Relaxed structures from a DFT study of the reaction N-H* + SiI4 → N-SiI3* + HI (first ligand exchange) on β-Si3N4(0001) with 6.0 NH2 and 6.0 NH per nm²

They can include metastable forms and reference structures, such as a clean host or a free molecule. Learned potentials proposed many of the starting structures, and made any amorphous part.

A slab (H45I4N69Si46), relaxed in r2SCAN+rVV10 with the first 60 atoms held:
164
Lattice="13.1581 0 0 -6.5791 11.3953 0 0 0 27.5" pbc="T T F"
H 10.907 0.976 6
H 6.859 1.361 6
H 1.971 1.461 6
H 4.328 4.775 6
H 0.28 5.159 6
H 8.55 5.26 6
H -2.251 8.573 6
H 6.859 8.958 6
H 1.971 9.058 6
H 4.546 1.866 6.36
H -0.657 2.727 6.36
H 9.269 3.005 6.359
H -2.033 5.664 6.36
H 5.922 6.525 6.36
H 2.689 6.803 6.359
H 4.546 9.463 6.36
H -0.657 10.323 6.36
H -3.89 10.602 6.359
N 8.772 0 7.197
Si 10.487 0.212 7.197
Si 7.731 1.379 7.197
Si 1.52 2.207 7.197
N -0.203 2.392 7.197
N 4.609 2.426 7.197
N 8.752 2.779 7.197
N 2.193 3.798 7.197
Si 3.908 4.011 7.197
Si 1.152 5.177 7.197
Si 8.099 6.006 7.197
N -1.97 6.225 7.197
N 6.376 6.191 7.197
N 2.173 6.577 7.197
N -4.386 7.597 7.197
Si -2.672 7.809 7.197
Si 7.731 8.975 7.197
Si 1.52 9.804 7.197
N -0.203 9.989 7.197
N 4.609 10.023 7.197
N -4.406 10.375 7.197
N 4.386 0 8.649
N 10.985 1.02 8.649
N 1.97 1.372 8.649
N 6.783 1.406 8.649
Si 5.059 1.591 8.649
Si -1.152 2.42 8.649
Si 9.251 3.586 8.649
N -2.193 3.799 8.649
N 4.406 4.818 8.649
N 0.203 5.205 8.649
N 8.549 5.171 8.649
Si -1.52 5.389 8.649
Si 5.427 6.218 8.649
Si 2.672 7.384 8.649
N 4.386 7.597 8.649
N -2.173 8.617 8.649
N 1.97 8.969 8.649
N 6.782 9.003 8.649
Si 5.059 9.188 8.649
Si -1.152 10.017 8.649
Si -3.908 11.183 8.649
N 8.773 0.001 10.129
Si 10.494 0.201 10.103
Si 7.738 1.391 10.102
Si 1.506 2.208 10.102
N -0.219 2.391 10.095
N 4.618 2.413 10.094
N 8.76 2.793 10.095
N 2.194 3.798 10.131
Si 3.914 3.999 10.102
Si 1.16 5.188 10.102
Si 8.085 6.006 10.102
N -1.961 6.211 10.095
N 6.36 6.19 10.095
N 2.182 6.59 10.095
N -4.386 7.597 10.13
Si -2.665 7.797 10.102
Si 7.738 8.987 10.102
Si 1.506 9.806 10.099
N -0.219 9.989 10.093
N 4.618 10.01 10.096
N -4.4 10.39 10.095
N 1.953 8.973 11.549
N 4.385 0.001 11.646
N 10.992 1.001 11.558
N 1.952 1.377 11.557
N 6.796 1.421 11.556
Si 5.077 1.587 11.556
Si -1.162 2.408 11.558
Si 9.246 3.602 11.558
N -2.193 3.798 11.65
N 4.412 4.801 11.556
N 0.217 5.217 11.556
N 8.532 5.176 11.557
Si -1.503 5.384 11.556
Si 5.416 6.207 11.557
Si 2.666 7.4 11.556
N -2.168 8.599 11.556
N 6.795 9.016 11.558
Si 5.074 9.183 11.558
Si -1.165 10.006 11.553
Si -3.912 11.201 11.555
N 4.386 7.596 11.651
N -0.157 2.42 12.94
N 4.566 2.452 12.938
N 8.751 2.727 12.941
N 6.425 6.22 12.937
N -2.013 6.251 12.938
N 2.172 6.525 12.938
N -0.161 10.018 12.932
N 4.563 10.046 12.943
N -4.401 10.322 12.938
Si 10.477 0.226 13.021
Si 7.723 1.363 13.02
Si 1.538 2.21 13.021
Si 3.899 4.024 13.019
Si 1.145 5.161 13.02
Si 8.12 6.008 13.021
Si -2.676 7.823 13.021
Si 7.729 8.959 13.015
Si 1.533 9.81 13.006
N 8.772 0 13.173
N 2.195 3.799 13.184
N -4.381 7.597 13.184
H 4.155 1.82 13.624
H 9.505 2.682 13.625
H -0.498 3.093 13.625
H -2.425 5.618 13.624
H 2.921 6.495 13.63
H 6.08 6.887 13.626
H 4.136 9.415 13.622
H -3.643 10.278 13.618
H -0.499 10.693 13.617
N 10.913 1.122 14.433
N 6.73 1.28 14.431
N 2.1 1.379 14.429
N 4.348 4.92 14.428
N 0.146 5.091 14.43
N 8.676 5.179 14.431
N -2.236 8.722 14.431
N 6.737 8.901 14.437
N 2.089 8.983 14.414
H 6.069 9.654 14.543
H 1.785 0.428 14.564
H 11.894 1.326 14.564
H 6.068 2.023 14.599
H 8.366 4.227 14.568
H 5.335 5.095 14.563
H -0.512 5.847 14.56
H 1.754 8.043 14.568
H -1.257 8.929 14.572
H 10.496 0.77 15.284
H 7.214 1.006 15.274
H 2.033 1.914 15.283
H 3.913 4.595 15.281
H 0.653 4.898 15.283
H 8.618 5.716 15.285
H -2.676 8.41 15.285
H 7.277 8.782 15.285
H 2.013 9.543 15.253
I 4.465 7.826 16.902
I 0.559 7.491 17.639
I 2.335 11.038 17.897
Si 2.63 8.627 18.272
I 3.066 8.253 20.642

A slab (H45I4N69Si46), relaxed in r2SCAN+rVV10 with the first 60 atoms held:
164
Lattice="13.1581 0 0 -6.5791 11.3953 0 0 0 27.5" pbc="T T F"
H 10.907 0.976 6
H 6.859 1.361 6
H 1.971 1.461 6
H 4.328 4.775 6
H 0.28 5.159 6
H 8.55 5.26 6
H -2.251 8.573 6
H 6.859 8.958 6
H 1.971 9.058 6
H 4.546 1.866 6.36
H -0.657 2.727 6.36
H 9.269 3.005 6.359
H -2.033 5.664 6.36
H 5.922 6.525 6.36
H 2.689 6.803 6.359
H 4.546 9.463 6.36
H -0.657 10.323 6.36
H -3.89 10.602 6.359
N 8.772 0 7.197
Si 10.487 0.212 7.197
Si 7.731 1.379 7.197
Si 1.52 2.207 7.197
N -0.203 2.392 7.197
N 4.609 2.426 7.197
N 8.752 2.779 7.197
N 2.193 3.798 7.197
Si 3.908 4.011 7.197
Si 1.152 5.177 7.197
Si 8.099 6.006 7.197
N -1.97 6.225 7.197
N 6.376 6.191 7.197
N 2.173 6.577 7.197
N -4.386 7.597 7.197
Si -2.672 7.809 7.197
Si 7.731 8.975 7.197
Si 1.52 9.804 7.197
N -0.203 9.989 7.197
N 4.609 10.023 7.197
N -4.406 10.375 7.197
N 4.386 0 8.649
N 10.985 1.02 8.649
N 1.97 1.372 8.649
N 6.783 1.406 8.649
Si 5.059 1.591 8.649
Si -1.152 2.42 8.649
Si 9.251 3.586 8.649
N -2.193 3.799 8.649
N 4.406 4.818 8.649
N 0.203 5.205 8.649
N 8.549 5.171 8.649
Si -1.52 5.389 8.649
Si 5.427 6.218 8.649
Si 2.672 7.384 8.649
N 4.386 7.597 8.649
N -2.173 8.617 8.649
N 1.97 8.969 8.649
N 6.782 9.003 8.649
Si 5.059 9.188 8.649
Si -1.152 10.017 8.649
Si -3.908 11.183 8.649
N 8.773 0 10.129
Si 10.494 0.2 10.103
Si 7.739 1.391 10.102
Si 1.506 2.208 10.102
N -0.219 2.391 10.095
N 4.619 2.414 10.095
N 8.76 2.793 10.095
N 2.194 3.798 10.13
Si 3.915 3.999 10.102
Si 1.16 5.188 10.101
Si 8.085 6.006 10.102
N -1.962 6.211 10.095
N 6.36 6.191 10.096
N 2.181 6.59 10.095
N -4.386 7.597 10.131
Si -2.665 7.797 10.102
Si 7.738 8.987 10.101
Si 1.506 9.806 10.099
N -0.219 9.99 10.092
N 4.618 10.009 10.096
N -4.399 10.389 10.094
N 4.386 0.003 11.644
N 10.992 1 11.559
N 1.952 1.377 11.556
N 6.797 1.421 11.556
Si 5.078 1.589 11.556
Si -1.163 2.406 11.558
Si 9.246 3.601 11.558
N -2.193 3.797 11.65
N 4.412 4.801 11.557
N 0.217 5.215 11.555
N 8.532 5.175 11.558
Si -1.503 5.383 11.556
Si 5.415 6.207 11.557
Si 2.665 7.4 11.556
N -2.166 8.599 11.555
N 1.952 8.973 11.551
N 6.795 9.015 11.558
Si 5.074 9.183 11.558
Si -1.165 10.008 11.552
Si -3.91 11.202 11.553
N 4.385 7.596 11.651
N -0.157 2.418 12.94
N 4.567 2.454 12.939
N 8.752 2.726 12.941
N -2.011 6.249 12.938
N 6.426 6.223 12.937
N 2.169 6.525 12.938
N -0.162 10.021 12.932
N 4.564 10.044 12.945
N -4.395 10.32 12.934
Si 10.477 0.224 13.023
Si 7.724 1.362 13.021
Si 1.538 2.209 13.021
Si 3.898 4.025 13.02
Si 1.144 5.16 13.018
Si 8.12 6.008 13.021
Si -2.673 7.823 13.02
Si 7.736 8.958 13.01
Si 1.531 9.807 13.01
N 2.194 3.799 13.183
N -4.378 7.597 13.182
N 2.193 11.393 13.177
H 4.155 1.821 13.624
H 9.507 2.682 13.626
H -0.498 3.092 13.624
H -2.422 5.617 13.624
H 2.917 6.496 13.63
H 6.075 6.879 13.632
H 4.137 9.413 13.623
H -3.636 10.275 13.614
H -0.5 10.696 13.616
N 10.913 1.12 14.435
N 6.727 1.283 14.429
N 2.102 1.377 14.427
N 4.343 4.926 14.428
N 0.143 5.083 14.427
N 8.676 5.178 14.432
N -2.234 8.721 14.43
N 6.752 8.924 14.444
N 2.079 8.979 14.418
H 6.093 9.69 14.52
H 1.793 0.425 14.561
H 11.892 1.327 14.569
H 6.064 2.027 14.59
H 8.365 4.227 14.567
H 5.327 5.1 14.575
H -0.511 5.841 14.569
H 1.744 8.038 14.571
H -1.254 8.93 14.566
H 10.49 0.777 15.288
H 7.21 1.017 15.277
H 2.041 1.911 15.283
H 3.889 4.631 15.282
H 0.651 4.874 15.275
H 8.612 5.715 15.285
H -2.661 8.393 15.286
H 7.322 8.871 15.28
H 2.008 9.536 15.259
I 4.643 7.968 16.819
I 0.83 7.177 17.701
I 2.218 10.893 17.969
Si 2.791 8.521 18.283
I 3.353 8.161 20.629

A slab (H45I4N69Si46), relaxed in r2SCAN+rVV10 with the first 60 atoms held:
164
Lattice="13.1581 0 0 -6.5791 11.3953 0 0 0 27.5" pbc="T T F"
H 10.907 0.976 6
H 6.859 1.361 6
H 1.971 1.461 6
H 4.328 4.775 6
H 0.28 5.159 6
H 8.55 5.26 6
H -2.251 8.573 6
H 6.859 8.958 6
H 1.971 9.058 6
H 4.546 1.866 6.36
H -0.657 2.727 6.36
H 9.268 3.005 6.359
H -2.033 5.664 6.36
H 5.922 6.525 6.36
H 2.69 6.803 6.359
H 4.546 9.463 6.36
H -0.657 10.323 6.36
H -3.89 10.602 6.359
N 8.772 0 7.197
Si 10.487 0.212 7.197
Si 7.731 1.378 7.197
Si 1.52 2.207 7.197
N -0.203 2.392 7.197
N 4.609 2.426 7.197
N 8.752 2.779 7.197
N 2.193 3.798 7.197
Si 3.908 4.011 7.197
Si 1.152 5.177 7.197
Si 8.099 6.006 7.197
N -1.97 6.225 7.197
N 6.376 6.19 7.197
N 2.173 6.577 7.197
N -4.386 7.597 7.197
Si -2.672 7.809 7.197
Si 7.731 8.975 7.197
Si 1.52 9.804 7.197
N -0.203 9.989 7.197
N 4.609 10.023 7.197
N -4.406 10.375 7.197
N 4.386 0 8.649
N 10.985 1.02 8.649
N 1.97 1.372 8.649
N 6.782 1.406 8.649
Si 5.059 1.591 8.649
Si -1.152 2.42 8.649
Si 9.251 3.586 8.649
N -2.193 3.798 8.649
N 4.406 4.818 8.649
N 0.203 5.205 8.649
N 8.549 5.171 8.649
Si -1.52 5.39 8.649
Si 5.427 6.218 8.649
Si 2.672 7.384 8.649
N 4.386 7.597 8.649
N -2.173 8.617 8.649
N 1.97 8.969 8.649
N 6.782 9.003 8.649
Si 5.059 9.188 8.649
Si -1.152 10.017 8.649
Si -3.908 11.183 8.649
N 8.772 0 10.131
Si 10.493 0.2 10.102
Si 7.738 1.391 10.1
Si 1.506 2.208 10.102
N -0.218 2.391 10.095
N 4.615 2.412 10.095
N 8.76 2.792 10.093
N 2.192 3.798 10.132
Si 3.914 3.999 10.103
Si 1.159 5.189 10.103
Si 8.084 6.007 10.102
N -1.962 6.212 10.094
N 6.359 6.189 10.096
N 2.181 6.591 10.096
N -4.387 7.597 10.13
Si -2.666 7.797 10.1
Si 7.737 8.987 10.102
Si 1.506 9.805 10.103
N -0.219 9.989 10.095
N 4.617 10.009 10.095
N -4.399 10.39 10.096
N 10.991 1.001 11.556
N 1.952 1.376 11.56
N 6.795 1.422 11.553
Si 5.075 1.585 11.556
Si -1.165 2.408 11.555
Si 9.248 3.604 11.553
N -2.192 3.799 11.644
N 4.409 4.799 11.559
N 0.216 5.219 11.558
N 8.531 5.176 11.555
Si -1.503 5.385 11.554
Si 5.414 6.206 11.558
Si 2.667 7.402 11.558
N 4.386 7.597 11.65
N -2.169 8.599 11.553
N 1.951 8.974 11.558
N 6.794 9.018 11.558
Si 5.074 9.184 11.558
Si -1.163 10.003 11.557
Si -3.912 11.197 11.558
N -2.193 11.394 11.651
N -0.161 2.424 12.938
N 4.552 2.45 12.935
N 8.76 2.727 12.932
N -2.019 6.248 12.936
N 6.419 6.215 12.94
N 2.175 6.525 12.94
N -0.158 10.017 12.94
N 4.563 10.05 12.94
N -4.406 10.324 12.943
Si 10.476 0.227 13.02
Si 7.728 1.367 13.012
Si 1.533 2.214 13.015
Si 3.895 4.025 13.023
Si 1.143 5.165 13.022
Si 8.114 6.005 13.019
Si -2.685 7.819 13.012
Si 7.722 8.959 13.021
Si 1.537 9.807 13.023
N 8.772 0.001 13.179
N 2.189 3.8 13.188
N 8.769 7.596 13.178
H 4.167 1.818 13.634
H 9.511 2.686 13.619
H -0.503 3.102 13.619
H -2.437 5.616 13.618
H 2.925 6.489 13.628
H 6.079 6.89 13.624
H 4.143 9.418 13.622
H -3.645 10.268 13.62
H -0.499 10.694 13.622
N 10.909 1.128 14.431
N 6.73 1.315 14.414
N 4.339 4.916 14.436
N 0.143 5.101 14.433
N 8.678 5.176 14.427
N -2.248 8.724 14.413
N 6.724 8.889 14.43
N 2.098 8.981 14.434
H 1.686 0.426 14.526
N 2.047 1.371 14.453
H 11.887 1.327 14.579
H 6.076 2.072 14.552
H 8.364 4.226 14.567
H 5.319 5.121 14.567
H -0.526 5.848 14.558
H 1.778 8.034 14.578
H -1.269 8.927 14.553
H 6.049 9.627 14.567
H 10.462 0.803 15.278
H 7.219 1.091 15.27
H 1.808 1.902 15.283
H 3.915 4.579 15.29
H 0.647 4.907 15.288
H 8.619 5.713 15.281
H -2.683 8.415 15.271
H 7.215 8.668 15.285
H 2.034 9.523 15.286
I 4.213 0.183 16.725
I -0.461 8.195 17.707
I 8.031 0.252 17.949
Si -0.74 10.571 18.224
I -1.432 10.812 20.552

A slab (H44I3N69Si46), relaxed in r2SCAN+rVV10 with the first 60 atoms held:
162
Lattice="13.1581 0 0 -6.5791 11.3953 0 0 0 27.5" pbc="T T F"
H 10.907 0.976 6
H 6.859 1.361 6
H 1.971 1.461 6
H 4.328 4.775 6
H 0.28 5.159 6
H 8.55 5.26 6
H -2.251 8.573 6
H 6.859 8.958 6
H 1.971 9.058 6
H 4.546 1.866 6.36
H -0.657 2.727 6.36
H 9.269 3.005 6.359
H -2.033 5.664 6.36
H 5.922 6.525 6.36
H 2.689 6.803 6.359
H 4.546 9.463 6.36
H -0.657 10.323 6.36
H -3.89 10.602 6.359
N 8.772 0 7.197
Si 10.487 0.212 7.197
Si 7.731 1.379 7.197
Si 1.52 2.207 7.197
N -0.203 2.392 7.197
N 4.609 2.426 7.197
N 8.752 2.779 7.197
N 2.193 3.798 7.197
Si 3.908 4.011 7.197
Si 1.152 5.177 7.197
Si 8.099 6.006 7.197
N -1.97 6.225 7.197
N 6.376 6.191 7.197
N 2.173 6.577 7.197
N -4.386 7.597 7.197
Si -2.672 7.809 7.197
Si 7.731 8.975 7.197
Si 1.52 9.804 7.197
N -0.203 9.989 7.197
N 4.609 10.023 7.197
N -4.406 10.375 7.197
N 4.386 0 8.649
N 10.985 1.02 8.649
N 1.97 1.372 8.649
N 6.783 1.406 8.649
Si 5.059 1.591 8.649
Si -1.152 2.42 8.649
Si 9.251 3.586 8.649
N -2.193 3.799 8.649
N 4.406 4.818 8.649
N 0.203 5.205 8.649
N 8.549 5.171 8.649
Si -1.52 5.389 8.649
Si 5.427 6.218 8.649
Si 2.672 7.384 8.649
N 4.386 7.597 8.649
N -2.173 8.617 8.649
N 1.97 8.969 8.649
N 6.782 9.003 8.649
Si 5.059 9.188 8.649
Si -1.152 10.017 8.649
Si -3.908 11.183 8.649
Si 10.492 0.2 10.101
Si 7.738 1.39 10.103
Si 1.506 2.208 10.101
N -0.219 2.39 10.093
N 4.618 2.414 10.094
N 8.761 2.79 10.092
N 2.192 3.8 10.129
Si 3.914 3.998 10.1
Si 1.158 5.189 10.1
Si 8.086 6.007 10.101
N -1.963 6.213 10.092
N 6.36 6.192 10.093
N 2.182 6.593 10.097
N -4.386 7.598 10.13
Si -2.665 7.798 10.102
Si 7.738 8.988 10.102
Si 1.504 9.801 10.108
N -0.219 9.986 10.098
N 4.613 10.008 10.097
N -4.399 10.389 10.094
N 2.192 11.391 10.139
N 4.384 0 11.646
N 10.985 1.003 11.552
N 1.955 1.378 11.553
N 6.797 1.418 11.556
Si 5.077 1.585 11.554
Si -1.164 2.408 11.554
Si 9.248 3.602 11.552
N -2.192 3.799 11.642
N 4.407 4.805 11.552
N 0.215 5.23 11.552
N 8.531 5.174 11.553
Si -1.508 5.387 11.553
Si 5.419 6.206 11.555
Si 2.673 7.398 11.555
N -2.167 8.599 11.557
N 1.941 8.968 11.578
N 6.794 9.018 11.556
Si 5.077 9.189 11.56
Si -1.168 10.006 11.559
Si -3.914 11.199 11.556
N 4.388 7.599 11.655
N -0.15 2.427 12.927
N 4.563 2.452 12.932
N 8.757 2.724 12.929
N 6.424 6.216 12.935
N -2.026 6.251 12.931
N -0.166 10.036 12.946
N 4.558 10.065 12.938
N -4.41 10.325 12.937
Si 10.473 0.246 13.026
Si 7.717 1.376 13.028
Si 1.542 2.21 13.017
Si 3.902 4.02 13.015
Si 1.134 5.15 13.016
Si 8.118 6.004 13.019
N 2.194 6.515 12.957
Si -2.687 7.825 13.021
Si 7.723 8.96 13.021
Si 1.522 9.826 13.029
N 8.767 0.002 13.216
N 2.197 3.802 13.175
N 8.767 7.596 13.177
H 4.162 1.821 13.625
H 9.513 2.681 13.614
H -0.489 3.106 13.609
H -2.44 5.617 13.615
H 3.011 6.347 13.556
H 6.082 6.889 13.619
H -3.657 10.283 13.624
H -0.516 10.711 13.626
H 4.264 9.436 13.678
H 1.9 7.846 14.09
N 10.91 1.197 14.391
N 6.713 1.332 14.421
N 2.103 1.385 14.426
N 4.336 4.941 14.406
N 0.11 5.07 14.398
N 8.68 5.175 14.423
N -2.255 8.728 14.423
N 1.955 8.839 14.417
N 6.724 8.887 14.428
H 11.89 1.401 14.522
H -0.556 5.82 14.517
H 1.788 0.437 14.574
H 6.055 2.082 14.567
H 8.375 4.224 14.569
H 5.309 5.153 14.566
H -1.283 8.949 14.578
H 6.107 9.66 14.626
H 10.48 0.906 15.258
H 7.155 1.04 15.28
H 2.058 1.928 15.278
H 3.847 4.722 15.261
H 0.606 4.902 15.261
H 8.652 5.71 15.279
H -2.699 8.432 15.281
H 7.198 8.585 15.268
Si 2.014 8.967 16.081
I 4.025 10.066 17.009
I 2.062 6.728 17.114
I 0.106 10.15 17.102

A slab (H44I3N69Si46), relaxed in r2SCAN+rVV10 with the first 60 atoms held:
162
Lattice="13.1581 0 0 -6.5791 11.3953 0 0 0 27.5" pbc="T T F"
H 10.907 0.976 6
H 6.859 1.361 6
H 1.971 1.461 6
H 4.328 4.775 6
H 0.28 5.159 6
H 8.55 5.26 6
H -2.251 8.573 6
H 6.859 8.958 6
H 1.971 9.058 6
H 4.546 1.866 6.36
H -0.657 2.727 6.36
H 9.268 3.005 6.359
H -2.033 5.664 6.36
H 5.922 6.525 6.36
H 2.69 6.803 6.359
H 4.546 9.463 6.36
H -0.657 10.323 6.36
H -3.89 10.602 6.359
N 8.772 0 7.197
Si 10.487 0.212 7.197
Si 7.731 1.378 7.197
Si 1.52 2.207 7.197
N -0.203 2.392 7.197
N 4.609 2.426 7.197
N 8.752 2.779 7.197
N 2.193 3.798 7.197
Si 3.908 4.011 7.197
Si 1.152 5.177 7.197
Si 8.099 6.006 7.197
N -1.97 6.225 7.197
N 6.376 6.19 7.197
N 2.173 6.577 7.197
N -4.386 7.597 7.197
Si -2.672 7.809 7.197
Si 7.731 8.975 7.197
Si 1.52 9.804 7.197
N -0.203 9.989 7.197
N 4.609 10.023 7.197
N -4.406 10.375 7.197
N 4.386 0 8.649
N 10.985 1.02 8.649
N 1.97 1.372 8.649
N 6.782 1.406 8.649
Si 5.059 1.591 8.649
Si -1.152 2.42 8.649
Si 9.251 3.586 8.649
N -2.193 3.798 8.649
N 4.406 4.818 8.649
N 0.203 5.205 8.649
N 8.549 5.171 8.649
Si -1.52 5.39 8.649
Si 5.427 6.218 8.649
Si 2.672 7.384 8.649
N 4.386 7.597 8.649
N -2.173 8.617 8.649
N 1.97 8.969 8.649
N 6.782 9.003 8.649
Si 5.059 9.188 8.649
Si -1.152 10.017 8.649
Si -3.908 11.183 8.649
Si 10.492 0.201 10.103
Si 7.739 1.391 10.102
Si 1.504 2.209 10.101
N -0.221 2.392 10.095
N 4.617 2.414 10.092
N 8.762 2.791 10.094
N 2.191 3.8 10.129
Si 3.913 3.998 10.1
Si 1.157 5.19 10.102
Si 8.086 6.007 10.102
N -1.962 6.212 10.095
N 6.361 6.19 10.094
N 2.181 6.593 10.098
N -4.386 7.597 10.129
Si -2.665 7.797 10.102
Si 7.739 8.987 10.101
Si 1.504 9.802 10.108
N -0.219 9.986 10.096
N 4.613 10.008 10.097
N -4.4 10.389 10.093
N 2.192 11.392 10.137
N 4.383 0.001 11.638
N 10.985 1.001 11.558
N 1.951 1.379 11.554
N 6.796 1.422 11.554
Si 5.076 1.584 11.55
Si -1.165 2.407 11.557
Si 9.247 3.602 11.557
N -2.192 3.8 11.648
N 4.409 4.801 11.553
N 0.217 5.231 11.559
N 8.53 5.175 11.556
Si -1.506 5.389 11.559
Si 5.419 6.203 11.555
Si 2.673 7.401 11.555
N -2.169 8.6 11.555
N 1.94 8.969 11.579
N 6.796 9.016 11.555
Si 5.078 9.185 11.556
Si -1.17 10.007 11.553
Si -3.915 11.201 11.553
N 4.389 7.596 11.651
N -0.154 2.425 12.933
N 4.556 2.444 12.927
N 8.755 2.725 12.936
N 6.422 6.216 12.938
N -2.017 6.257 12.939
N -0.17 10.04 12.938
N 4.556 10.053 12.933
N -4.407 10.328 12.934
Si 10.476 0.234 13.03
Si 7.713 1.374 13.027
Si 1.538 2.209 13.019
Si 3.901 4.013 13.012
Si 1.141 5.155 13.022
Si 8.118 6.007 13.021
N 2.2 6.52 12.959
Si -2.685 7.829 13.021
Si 7.727 8.965 13.019
Si 1.515 9.835 13.027
N 8.767 0.006 13.204
N 2.196 3.801 13.173
N 8.768 7.597 13.176
H 4.147 1.813 13.615
H 9.505 2.689 13.626
H -0.5 3.09 13.624
H -2.421 5.625 13.629
H 3.016 6.356 13.558
H 6.077 6.888 13.622
H -3.653 10.284 13.62
H -0.523 10.714 13.618
H 4.281 9.422 13.678
H 1.888 7.871 14.084
N 10.934 1.132 14.422
N 6.696 1.314 14.411
N 2.102 1.385 14.426
N 4.333 4.922 14.408
N 0.143 5.091 14.424
N 8.678 5.18 14.428
N -2.259 8.746 14.418
N 1.935 8.862 14.423
N 6.737 8.901 14.43
H 6.028 2.058 14.542
H 1.796 0.435 14.574
H 11.913 1.339 14.552
H 8.363 4.233 14.584
H 5.302 5.153 14.566
H -0.511 5.849 14.562
H -1.279 8.93 14.575
H 6.127 9.678 14.638
H 10.488 0.85 15.283
H 7.151 1.054 15.274
H 2.065 1.924 15.279
H 3.854 4.689 15.265
H 0.644 4.9 15.281
H 8.659 5.723 15.28
H -2.697 8.432 15.273
H 7.209 8.584 15.264
Si 2.044 8.888 16.088
I 4.082 7.733 16.853
I 2.109 11.112 17.136
I 0.175 7.712 17.208

A slab (H44I3N69Si46), relaxed in r2SCAN+rVV10 with the first 60 atoms held:
162
Lattice="13.1581 0 0 -6.5791 11.3953 0 0 0 27.5" pbc="T T F"
H 10.907 0.976 6
H 6.859 1.361 6
H 1.971 1.461 6
H 4.328 4.775 6
H 0.28 5.159 6
H 8.55 5.26 6
H -2.251 8.573 6
H 6.859 8.958 6
H 1.971 9.058 6
H 4.546 1.866 6.36
H -0.657 2.727 6.36
H 9.268 3.005 6.359
H -2.033 5.664 6.36
H 5.922 6.525 6.36
H 2.69 6.803 6.359
H 4.546 9.463 6.36
H -0.657 10.323 6.36
H -3.89 10.602 6.359
N 8.772 0 7.197
Si 10.487 0.212 7.197
Si 7.731 1.378 7.197
Si 1.52 2.207 7.197
N -0.203 2.392 7.197
N 4.609 2.426 7.197
N 8.752 2.779 7.197
N 2.193 3.798 7.197
Si 3.908 4.011 7.197
Si 1.152 5.177 7.197
Si 8.099 6.006 7.197
N -1.97 6.225 7.197
N 6.376 6.19 7.197
N 2.173 6.577 7.197
N -4.386 7.597 7.197
Si -2.672 7.809 7.197
Si 7.731 8.975 7.197
Si 1.52 9.804 7.197
N -0.203 9.989 7.197
N 4.609 10.023 7.197
N -4.406 10.375 7.197
N 4.386 0 8.649
N 10.985 1.02 8.649
N 1.97 1.372 8.649
N 6.782 1.406 8.649
Si 5.059 1.591 8.649
Si -1.152 2.42 8.649
Si 9.251 3.586 8.649
N -2.193 3.798 8.649
N 4.406 4.818 8.649
N 0.203 5.205 8.649
N 8.549 5.171 8.649
Si -1.52 5.39 8.649
Si 5.427 6.218 8.649
Si 2.672 7.384 8.649
N 4.386 7.597 8.649
N -2.173 8.617 8.649
N 1.97 8.969 8.649
N 6.782 9.003 8.649
Si 5.059 9.188 8.649
Si -1.152 10.017 8.649
Si -3.908 11.183 8.649
Si 10.491 0.2 10.102
Si 7.738 1.39 10.103
Si 1.505 2.208 10.102
N -0.219 2.39 10.093
N 4.618 2.414 10.094
N 8.76 2.79 10.092
N 2.192 3.8 10.129
Si 3.913 3.998 10.1
Si 1.158 5.189 10.1
Si 8.086 6.007 10.102
N -1.963 6.213 10.092
N 6.36 6.192 10.094
N 2.182 6.592 10.097
N -4.386 7.598 10.13
Si -2.665 7.799 10.103
Si 7.738 8.988 10.103
Si 1.504 9.801 10.108
N -0.22 9.986 10.098
N 4.613 10.008 10.097
N -4.399 10.39 10.095
N 2.191 11.391 10.138
N 4.384 0.001 11.647
N 10.984 1.003 11.553
N 1.955 1.378 11.554
N 6.797 1.418 11.557
Si 5.077 1.585 11.555
Si -1.164 2.408 11.554
Si 9.248 3.602 11.552
N -2.192 3.799 11.643
N 4.407 4.804 11.552
N 0.215 5.23 11.552
N 8.531 5.174 11.553
Si -1.508 5.387 11.554
Si 5.419 6.206 11.555
Si 2.673 7.398 11.556
N -2.168 8.6 11.558
N 1.941 8.968 11.578
N 6.794 9.017 11.557
Si 5.076 9.189 11.56
Si -1.167 10.006 11.559
Si -3.914 11.2 11.557
N 4.388 7.599 11.656
N -0.15 2.426 12.927
N 4.563 2.453 12.932
N 8.756 2.725 12.93
N 6.424 6.215 12.935
N -2.025 6.252 12.932
N -0.166 10.035 12.947
N 4.559 10.065 12.938
N -4.411 10.325 12.938
Si 10.473 0.246 13.027
Si 7.717 1.376 13.029
Si 1.541 2.21 13.018
Si 3.902 4.02 13.015
Si 1.134 5.15 13.016
Si 8.119 6.004 13.019
N 2.194 6.515 12.958
Si -2.687 7.825 13.021
Si 7.723 8.96 13.021
Si 1.522 9.826 13.029
N 8.767 0.002 13.217
N 2.196 3.802 13.176
N 8.768 7.596 13.177
H 4.163 1.822 13.625
H 9.511 2.683 13.615
H -0.49 3.103 13.611
H -2.439 5.618 13.616
H 3.01 6.348 13.557
H 6.081 6.887 13.62
H -3.658 10.285 13.625
H -0.516 10.709 13.628
H 4.268 9.436 13.68
H 1.901 7.845 14.089
N 10.909 1.196 14.393
N 6.714 1.333 14.421
N 2.102 1.386 14.427
N 4.334 4.941 14.406
N 0.11 5.069 14.398
N 8.681 5.176 14.424
N -2.256 8.727 14.425
N 1.956 8.838 14.417
N 6.725 8.886 14.429
H 11.889 1.397 14.527
H -0.555 5.821 14.521
H 1.786 0.439 14.579
H 6.057 2.084 14.568
H 8.373 4.226 14.575
H 5.307 5.151 14.571
H -1.284 8.946 14.584
H 6.11 9.66 14.633
H 10.475 0.906 15.258
H 7.154 1.04 15.281
H 2.062 1.93 15.278
H 3.841 4.725 15.261
H 0.606 4.896 15.261
H 8.659 5.714 15.278
H -2.704 8.434 15.281
H 7.198 8.577 15.267
Si 2.016 8.967 16.081
I 4.03 10.059 17.008
I 2.055 6.728 17.116
I 0.111 10.156 17.101
